Relaxed crystal structures

NaRaP (P63/mmc), relaxed in r2SCAN+rVV10:
{"group": "P6_3/mmc", "cell": {"a": 4.911, "c": 8.657}, "sites": [["Na", "2c", "1/3", "2/3", 0.25], ["Ra", "2a", 0, 0, 0], ["P", "2d", "1/3", "2/3", 0.75]]}
